Relaxed structures: Im-3m Nb(100) on P43212 ZnP2(001)

5 cells of Nb(100) on 2 of ZnP2(001), with [012] along [110]; the film is strained by −3.3% and −3.3% in the plane and +3.9% along its normal. The learned potential PET-MAD placed the film on the substrate, for up to three pairs of terminations. DFT then relaxed up to 6 Å on each side of the interface, with the rest of the substrate held and the rest of the film rigid, and the same atoms of each slab alone.

The interface (Nb35P32Zn16), relaxed in r2SCAN+rVV10:
83
Lattice="5.0366 5.0366 0 -5.0366 5.0366 0 0 0 40.96" pbc="T T F"
P -1.406 6.048 6.502
P 3.63 6.048 6.502
Zn -3.005 4.403 6.91
Zn 2.032 4.403 6.91
P 0.034 0.035 7.897
P 0.034 5.072 7.897
P -2.405 7.429 7.851
P 2.632 7.429 7.851
P 0.971 1.59 9.095
P 0.971 6.626 9.095
Zn -0.698 3.268 9.242
Zn -0.698 8.305 9.242
Zn -3.293 5.718 11.094
Zn 1.743 5.718 11.094
P -1.606 4.037 11.248
P 3.431 4.037 11.248
P -0.042 4.94 12.442
P -0.042 9.977 12.442
P -2.477 7.459 12.477
P 2.56 7.459 12.477
P -0.913 1.519 13.671
P -0.913 6.556 13.671
Zn 0.775 3.2 13.825
Zn 0.775 8.236 13.825
Zn -1.837 5.811 15.686
Zn 3.2 5.811 15.686
P -3.518 4.124 15.84
P 1.519 4.124 15.84
P 2.422 2.56 17.034
P 2.422 7.597 17.034
P -0.096 4.995 17.069
P 4.94 4.995 17.069
P -0.985 3.438 18.293
P -1.016 8.478 18.289
Zn 0.674 1.728 18.391
Zn 0.684 6.813 18.403
Zn 3.092 4.283 20.285
Zn -1.653 4.499 20.298
P -3.545 5.856 20.353
P 1.713 6.159 20.41
P 1.819 2.622 21.541
P -2.252 2.637 21.604
P -0.043 5.685 21.605
P 0.023 9.928 21.697
Zn -0.949 7.824 22.199
Zn -0.373 1.907 22.793
P 0.695 4.689 23.481
P 1.784 7.801 23.543
Nb 1.941 2.625 24.141
Nb -4.341 4.848 24.233
Nb 2.76 5.629 24.533
Nb -0.26 6.777 24.54
Nb -1.273 3.791 24.645
Nb -0.167 1.701 26.139
Nb -2.231 5.756 26.218
Nb -1.177 8.758 26.208
Nb 0.841 4.703 26.256
Nb 1.826 7.747 26.275
Nb 1.884 2.705 27.885
Nb -1.124 3.704 27.882
Nb -4.154 4.749 27.885
Nb 2.898 5.718 27.891
Nb -0.125 6.757 27.9
Nb -0.073 1.706 29.591
Nb 0.934 4.728 29.591
Nb -2.088 5.735 29.591
Nb 1.942 7.75 29.591
Nb -1.08 8.757 29.591
Nb 1.942 2.712 31.3
Nb -1.08 3.719 31.3
Nb -4.102 4.727 31.3
Nb 2.949 5.734 31.3
Nb -0.073 6.741 31.3
Nb -0.073 1.703 32.993
Nb 0.934 4.725 32.993
Nb -2.088 5.733 32.993
Nb 1.941 7.747 32.993
Nb -1.081 8.755 32.993
Nb 1.941 2.707 34.58
Nb -1.081 3.714 34.58
Nb -4.104 4.721 34.58
Nb 2.948 5.729 34.58
Nb -0.074 6.736 34.58

The strained slab of Im-3m Nb(100) alone (Nb35), relaxed in r2SCAN+rVV10:
35
Lattice="5.0366 5.0366 0 -5.0366 5.0366 0 0 0 23.04" pbc="T T F"
Nb 1.884 2.779 6.508
Nb -1.138 3.786 6.508
Nb -4.16 4.793 6.508
Nb 2.891 5.801 6.508
Nb -0.131 6.808 6.508
Nb -0.132 1.776 8.101
Nb 0.876 4.798 8.101
Nb -2.147 5.806 8.101
Nb 1.883 7.82 8.101
Nb -1.139 8.828 8.101
Nb 1.882 2.787 9.764
Nb -1.14 3.794 9.764
Nb -4.162 4.802 9.764
Nb 2.89 5.809 9.764
Nb -0.132 6.816 9.764
Nb -0.132 1.782 11.518
Nb 0.875 4.804 11.518
Nb -2.147 5.811 11.518
Nb 1.882 7.826 11.518
Nb -1.14 8.833 11.518
Nb 1.882 2.788 13.227
Nb -1.14 3.795 13.227
Nb -4.162 4.803 13.227
Nb 2.89 5.81 13.227
Nb -0.132 6.817 13.227
Nb -0.133 1.779 14.92
Nb 0.875 4.801 14.92
Nb -2.147 5.809 14.92
Nb 1.882 7.823 14.92
Nb -1.14 8.831 14.92
Nb 1.881 2.783 16.508
Nb -1.141 3.79 16.508
Nb -4.163 4.797 16.508
Nb 2.888 5.805 16.508
Nb -0.134 6.812 16.508
